Relaxed crystal structures

Al2SiTe (Pna21), relaxed in r2SCAN+rVV10:
{"group": "Pna2_1", "cell": {"a": 7.255, "b": 8.364, "c": 6.915}, "sites": [["Te", "4a", 0.0855, 0.6252, 0.993], ["Si", "4a", 0.0874, 0.1238, -0.0078], ["Al", "4a", 0.0656, 0.1023, 0.3426], ["Al", "4a", 0.0956, 0.6493, 0.3891]]}
